Relaxed structures from a DFT study of an O vacancy near the interface of orthorhombic Hf0.5Zr0.5O2(100) on amorphous SiO2

They can include metastable forms and reference structures, such as a clean host or a free molecule. Learned potentials proposed many of the starting structures, and made any amorphous part.

A periodic cell (Hf50O347Si74Zr50, charge -2), relaxed in HSE06:
521
Lattice="11.3553 11.343 0 -11.2586 11.343 0 0 0 25.8547" pbc="T T T"
O -1.625 7.978 0.02
O -1.563 19.322 0.021
O -0.066 21.595 0.027
O -0.108 10.235 0.059
O 2.89 5.989 0.176
O 4.958 7.63 0.241
O -4.537 12.408 0.209
O 6.781 12.412 0.173
O 2.926 17.341 0.154
O 0.346 6.776 0.313
O -6.362 7.65 0.254
O 7.271 8.844 0.257
O -4.051 8.861 0.29
O -1.958 13.213 0.288
O 9.349 13.244 0.267
O 0.395 18.118 0.329
O -8.868 10.933 0.375
O 2.448 10.916 0.382
O -6.371 15.442 0.429
O 4.944 15.496 0.415
Hf 1.086 4.955 0.949
Zr -2.19 4.12 0.977
Zr -8.86 13.189 0.961
Zr 2.445 13.163 0.976
Zr -2.147 15.46 0.96
Hf 1.153 16.325 0.99
Hf -7.754 9.336 1.141
Hf 3.562 9.292 1.077
Zr -0.016 8.574 1.218
Zr 0.046 19.947 1.201
Zr 4.661 5.81 1.318
Zr 6.832 10.693 1.283
Zr 4.679 17.201 1.32
Hf -3.091 7.398 1.413
Zr -4.507 10.705 1.359
Hf 10.483 11.947 1.415
Hf -5.354 14.099 1.42
Hf 5.949 14.14 1.369
Hf -3.025 18.744 1.413
Hf -0.815 11.933 1.454
O 8.785 10.74 1.737
O -2.531 10.749 1.78
O 4.282 12.967 1.789
O -0.352 15.041 1.847
O -0.395 3.719 1.858
O -4.722 6.203 1.879
O 1.861 8.461 1.888
O -7.072 12.984 1.883
O -4.659 17.554 1.87
O 1.904 19.746 1.881
O 0.884 1.099 2.401
O 2.032 3.447 2.365
O -6.007 10.047 2.434
O 5.317 10.099 2.402
O -3.564 14.66 2.428
O 7.723 14.673 2.429
O 0.968 12.417 2.459
O 2.05 14.722 2.462
O -2.424 5.604 2.598
O -1.405 7.913 2.565
O 3.201 16.903 2.635
O -2.37 16.955 2.593
O -1.343 19.277 2.565
O 3.238 5.593 2.695
O -7.158 7.872 2.688
O 4.157 7.935 2.668
O -0.282 10.217 2.698
O 6.521 12.369 2.744
O -0.22 21.585 2.67
O -4.838 12.384 2.789
O 0.716 6.16 2.925
O 0.737 17.469 2.942
O -3.819 8.683 2.98
O 7.493 8.705 2.955
O -8.319 10.623 2.95
O 3.017 10.751 3.029
O -5.943 15.433 2.995
O 5.326 15.399 3.006
O -1.531 1.62 3.086
O -1.472 12.966 3.11
Zr 0.355 2.809 3.614
Zr 2.431 7.317 3.62
Zr 4.647 11.859 3.62
Zr 0.279 14.183 3.628
Zr 2.45 18.669 3.632
Zr -4.252 5.119 3.661
Zr -2.039 9.674 3.736
Zr 9.296 9.706 3.722
Zr -6.892 11.918 3.738
Zr -4.193 16.464 3.664
Hf -0.984 6.265 4.024
Hf -5.668 8.603 3.976
Hf 5.664 8.604 3.962
Hf 1.258 10.872 3.985
Hf -10.024 10.966 3.964
Hf -3.338 13.132 4.028
Hf 8.012 13.153 4.018
Hf 3.465 15.417 4.015
Hf -0.96 17.637 4.027
Hf 3.482 4.068 4.054
O -0.925 4.227 4.533
O -5.471 6.524 4.486
O 5.868 6.575 4.474
O 1.267 8.794 4.51
O -3.177 11.081 4.543
O 8.103 11.1 4.521
O 3.56 13.334 4.47
O -0.914 15.588 4.528
O 1.317 20.148 4.504
O 5.076 10.356 5.026
O 0.567 12.614 5.025
O -3.96 14.89 5.027
O 0.39 1.293 5.085
O 2.758 5.837 5.138
O -1.721 8.077 5.062
O -6.229 10.335 5.054
O 7.345 14.905 5.053
O 2.808 17.148 5.114
O -1.686 19.437 5.051
O 1.734 3.568 5.195
O -2.82 5.811 5.225
O 1.726 14.886 5.239
O -2.783 17.162 5.235
O -7.349 8.063 5.279
O 3.959 8.105 5.264
O -0.576 10.365 5.282
O 6.24 12.64 5.34
O -0.535 21.718 5.263
O -4.973 12.589 5.41
O -8.729 11.074 5.649
O 0.199 6.532 5.719
O -4.326 8.802 5.671
O 6.976 8.838 5.674
O 2.487 11.098 5.711
O -2.063 13.368 5.748
O 4.736 15.601 5.712
O -6.524 15.722 5.703
O 0.251 17.883 5.706
O 9.185 13.362 5.775
Zr -8.903 13.095 6.073
Zr 0.138 19.982 6.244
Zr -2.175 4.063 6.284
Zr 4.581 6.388 6.282
Zr 0.089 8.617 6.271
Zr -4.437 10.854 6.305
Zr 6.868 10.897 6.28
Zr 2.359 13.142 6.283
Zr -2.186 15.4 6.305
Zr 4.629 17.673 6.28
Hf -3.171 7.414 6.591
Hf -7.623 9.66 6.625
Hf 3.661 9.697 6.613
Hf -0.892 11.971 6.604
Hf 10.436 11.988 6.627
Hf -5.543 14.165 6.6
Hf -3.134 18.777 6.589
Hf 1.389 5.133 6.666
Hf 5.917 14.228 6.658
Hf 1.402 16.476 6.653
O -4.875 6.241 7.116
O 1.933 8.592 7.142
O -4.83 17.632 7.126
O 1.977 19.909 7.126
O -0.354 3.996 7.172
O -2.615 10.849 7.197
O 8.677 10.845 7.183
O 4.184 13.107 7.193
O -0.326 15.338 7.172
O -7.161 13.074 7.271
O 0.853 1.132 7.619
O -1.409 7.965 7.645
O 0.869 12.483 7.587
O -1.363 19.304 7.635
O 3.159 5.704 7.694
O -5.887 10.219 7.683
O 5.414 10.26 7.65
O -3.674 14.771 7.693
O 7.676 14.794 7.722
O 3.185 17.003 7.685
O -2.525 5.697 7.846
O -0.266 10.219 7.833
O -2.494 17.031 7.843
O -0.217 21.562 7.813
O -7.029 7.97 7.878
O 4.275 8.02 7.88
O 2.029 14.742 7.94
O 1.974 3.474 7.971
O -4.756 12.486 8.027
O 6.573 12.524 7.984
O 0.765 6.308 8.331
O -3.777 8.581 8.327
O 7.528 8.592 8.327
O 0.803 17.62 8.336
O -1.529 1.782 8.421
O -8.226 10.782 8.383
O 3.075 10.851 8.369
O -1.492 13.122 8.419
O -6.035 15.325 8.405
O 5.295 15.325 8.416
Zr 0.212 2.885 8.932
Zr -4.357 5.23 8.903
Zr 2.51 7.447 8.877
Zr -2.075 9.744 8.886
Zr 9.233 9.749 8.869
Zr 0.216 14.236 8.938
Zr -4.337 16.553 8.879
Zr 2.54 18.787 8.867
Zr -6.531 11.982 8.975
Zr 4.798 11.998 8.956
Hf 1.226 10.833 9.139
Hf -10.084 10.863 9.121
Hf -1.085 6.426 9.174
Hf -1.056 17.774 9.167
Hf 3.424 4.046 9.344
Hf -5.597 8.716 9.295
Hf 5.717 8.72 9.285
Hf -3.347 13.282 9.327
Hf 7.99 13.288 9.341
Hf 3.472 15.394 9.336
O 1.267 20.13 9.644
O -5.589 6.624 9.692
O 5.707 6.627 9.686
O 1.23 8.788 9.665
O -0.97 4.371 9.831
O -0.933 15.716 9.829
O -2.983 11.294 9.993
O 8.311 11.297 9.972
O -7.711 13.327 10.031
O 3.594 13.328 9.994
O 0.628 1.231 10.13
O 0.701 12.572 10.091
O -1.69 8.166 10.235
O 5.181 10.486 10.24
O 2.786 17.182 10.247
O -1.653 19.514 10.225
O 2.738 5.841 10.256
O -6.146 10.465 10.282
O -0.536 21.738 10.346
O -2.882 5.988 10.399
O -0.579 10.392 10.364
O -3.956 15.06 10.4
O 7.359 15.068 10.411
O -2.843 17.328 10.393
O -7.411 8.208 10.549
O 3.901 8.22 10.559
O 6.253 12.818 10.633
O 1.658 14.9 10.627
O 1.614 3.551 10.651
O -5.053 12.806 10.656
O -4.266 8.977 10.943
O 7.03 8.98 10.948
O 0.024 6.575 11.01
O 4.714 15.664 11.044
O 0.067 17.921 10.998
O -2.143 2.234 11.142
O -9.029 10.869 11.114
O 2.285 10.866 11.119
O -2.095 13.578 11.139
O -6.582 15.671 11.057
Zr 4.471 6.419 11.438
Zr 0.134 8.685 11.441
Zr 4.512 17.76 11.437
Zr 0.186 20.031 11.423
Zr -2.249 4.294 11.48
Zr -9.083 12.911 11.521
Zr 2.227 12.912 11.501
Zr -2.216 15.635 11.477
Hf 10.042 11.779 11.647
Zr -4.567 10.982 11.691
Zr 6.751 10.989 11.675
Hf -1.294 11.773 11.651
Hf 1.24 5.279 11.844
Hf -3.064 7.573 11.826
Hf 1.277 16.625 11.835
Hf -3.017 18.917 11.819
Hf -5.351 14.403 12.102
Hf 5.962 14.413 12.097
O -4.913 6.395 12.152
O 6.396 6.405 12.152
O 1.817 8.273 12.304
Hf -7.946 9.527 12.283
Hf 3.359 9.519 12.303
O 1.869 19.618 12.286
O -0.441 4.014 12.523
O -0.397 15.355 12.514
O 0.262 1.503 12.621
O -2.854 11.152 12.611
O 8.464 11.155 12.588
O 0.315 12.845 12.588
O 3.008 5.842 12.827
O 3.047 17.182 12.817
O -1.412 8.205 12.883
O -0.349 10.357 12.94
O -1.362 19.548 12.87
O -0.294 21.696 12.927
O -2.519 5.824 12.988
O -7.802 12.353 12.985
O 3.51 12.37 12.971
O -2.471 17.168 12.983
O -6.142 10.413 13.094
O 5.163 10.425 13.077
O 6.129 12.64 13.134
O -6.681 7.755 13.174
O 4.629 7.764 13.18
O -5.185 12.632 13.151
O -3.808 15.178 13.224
O 7.502 15.176 13.231
O 1.889 3.296 13.283
O 1.936 14.637 13.269
Si 0.277 2.893 13.416
Si 0.325 14.227 13.398
O -4.01 8.306 13.524
O 7.304 8.31 13.526
Si -5.192 7.26 13.559
Si 6.12 7.268 13.561
O -6.728 14.78 13.576
O 4.582 14.79 13.569
O 0.804 5.869 13.77
Si -6.477 11.867 13.787
Si 4.834 11.88 13.773
O 0.845 17.218 13.76
Si -0.974 9.306 14.013
Si -0.925 20.647 14
Si -3.49 5.179 14.135
Si -3.442 16.524 14.13
O -8.59 9.881 14.164
O 2.719 9.883 14.181
Si 2.278 6.148 14.313
Si 2.319 17.493 14.304
Si 3.165 3.534 14.382
Si 3.211 14.879 14.37
O -4.811 6.049 14.611
O -4.761 17.395 14.609
O 0.303 8.762 14.824
O 0.351 20.103 14.813
O -0.27 2.707 14.876
O -0.221 14.024 14.858
O -2.104 9.611 15.134
O 9.204 9.614 15.121
O 2.899 4.915 15.168
O 2.524 7.463 15.194
Si 1.877 8.954 15.173
O 2.938 16.259 15.158
O 2.57 18.807 15.185
Si 1.925 20.299 15.16
O -6.509 12.024 15.417
O 4.804 12.039 15.404
O -2.618 5.008 15.486
O -8.395 13.727 15.488
O 2.913 13.731 15.479
O -2.567 16.346 15.478
O 0.408 11.649 15.994
O -10.909 11.656 15.98
Si -0.249 1.787 16.198
Si -0.196 13.124 16.193
Si -7.159 13.187 16.367
Si 4.148 13.195 16.362
O -1.794 7.366 16.471
O -6.192 14.495 16.542
O 5.112 14.504 16.546
O -1.745 18.709 16.451
Si -2.09 8.957 16.627
O -1.746 12.934 16.607
O 9.555 12.943 16.604
Si -2.043 20.299 16.614
Si -1.91 5.779 16.731
O 1.788 9.565 16.697
Si -1.858 17.123 16.717
O 1.835 20.917 16.681
O -0.516 5.024 17.068
O -0.462 16.371 17.054
Si 0.595 21.848 17.135
Si 0.551 10.501 17.152
O 0.537 2.648 17.317
O 0.589 13.996 17.305
O -3.76 14.412 17.342
O -3.513 9.164 17.431
O 7.795 9.156 17.426
O -0.853 9.693 17.393
O 7.54 14.414 17.353
O -0.806 21.035 17.38
Si -5.221 14.919 17.759
Si 6.079 14.925 17.767
O -7.592 12.752 17.873
O 3.713 12.761 17.87
Si -2.55 13.516 17.873
Si 8.751 13.516 17.875
Si -0.228 3.822 18.127
O -2.693 5.569 18.113
Si -0.174 15.17 18.116
O -2.639 16.919 18.101
O -5.17 16.494 18.158
O 6.131 16.499 18.167
O -10.465 11.339 18.495
O 0.854 11.331 18.514
O -1.571 3.101 18.716
O -3.148 12.287 18.714
O 8.158 12.275 18.702
O -1.517 14.451 18.708
Si -4.226 8.922 18.896
Si 7.082 8.916 18.892
Si -3.982 5.814 19.015
Si -3.928 17.152 19.005
O -5.702 14.083 19.052
O 5.595 14.089 19.06
O -5.838 9.056 19.193
O 5.47 9.054 19.189
O 0.659 4.335 19.346
O -3.991 7.388 19.29
O 7.313 7.381 19.29
Si -7.013 13.189 19.34
Si 4.282 13.194 19.344
O 0.711 15.684 19.337
O 1.293 6.89 19.701
O 1.348 18.235 19.696
O -3.515 9.96 19.91
O 7.793 9.954 19.907
Si 0.327 10.935 19.99
Si -2.798 11.397 20.01
Si 8.508 11.393 20.002
O 0.643 20.708 20.036
Si 0.374 22.279 19.973
O 0.583 9.362 20.063
O -1.229 11.211 20.13
O 10.077 11.205 20.129
O -6.569 11.867 20.126
O 4.719 11.868 20.127
O -3.858 5.082 20.44
Si 1.171 5.428 20.386
O -8.203 8.704 20.441
O 3.099 8.707 20.429
O -7.961 14.001 20.387
O 3.34 14.004 20.399
O -3.793 16.408 20.424
Si 1.214 16.776 20.383
Si 1.562 8.223 20.584
Si -6.598 8.789 20.626
Si 4.704 8.789 20.619
Si 1.611 19.569 20.578
O 2.642 5.083 20.918
O 2.677 16.426 20.929
O -10.256 11.762 21.135
O 1.045 11.759 21.158
O -6.171 15.689 21.224
O 5.121 15.698 21.247
O -3.26 12.207 21.301
O 8.039 12.217 21.282
Si 3.574 3.893 21.436
O 5.213 7.448 21.37
O -6.078 7.456 21.381
Si 3.608 15.238 21.453
O 0.202 5.518 21.681
O -6.223 9.946 21.698
O 5.075 9.945 21.694
Si -6.574 11.509 21.709
Si 4.724 11.509 21.711
Si -4.667 15.953 21.702
Si 6.625 15.97 21.719
O 0.237 16.873 21.672
O 1.063 7.94 22.1
O 1.087 19.297 22.087
O -4.014 14.595 22.254
O 7.279 14.604 22.255
O -7.996 11.748 22.37
O 3.307 11.749 22.384
Si -4.02 13.002 22.447
Si 7.283 13.01 22.433
O -5.522 12.421 22.522
O 5.785 12.419 22.516
Si -9.566 11.978 22.567
Si 1.736 11.978 22.589
O -4.744 17.107 22.836
Si 0.502 17.975 22.843
O -4.802 5.776 22.858
Si 0.465 6.62 22.851
Si -5.829 7.035 22.933
Si 5.48 7.013 22.912
O 3.365 3.649 23.023
O 3.391 14.995 23.041
O 1.397 2.115 23.142
O 1.43 13.456 23.171
O 4.109 6.658 23.667
O -0.897 6.762 23.697
O -10.077 10.908 23.674
O 1.227 10.902 23.695
O 4.144 18.036 23.668
O -0.853 18.103 23.7
O -5.134 8.233 23.792
O 6.181 8.21 23.765
O -3.209 12.731 23.818
O 8.111 12.747 23.796
O 1.638 6.222 23.864
O 1.681 17.587 23.852
Si 2.498 2.836 24.135
Si 2.535 14.179 24.161
Si 2.852 6.932 24.691
Si 2.883 18.312 24.689
O -7.955 13.079 24.979
O 3.339 13.065 24.983
O 2.693 8.462 25.17
O 2.715 19.831 25.183
Si -1.117 6.438 25.292
Si -5.435 8.694 25.301
Si 5.886 8.663 25.273
Si -10.169 11.094 25.265
Si 1.134 11.08 25.285
Si -3.35 13.239 25.322
Si 7.961 13.261 25.296
Si -1.057 17.778 25.296
O 1.848 3.581 25.462
O -0.633 4.793 25.535
O 1.908 14.909 25.518
O -0.569 16.138 25.549
O 5.216 10.089 25.644
O -6.106 10.115 25.686
O -3.82 14.745 25.664
O 7.477 14.758 25.655
O 0.578 1.218 25.762
O -2.662 5.892 25.844
O 0.627 12.544 25.796
O -2.607 17.237 25.837
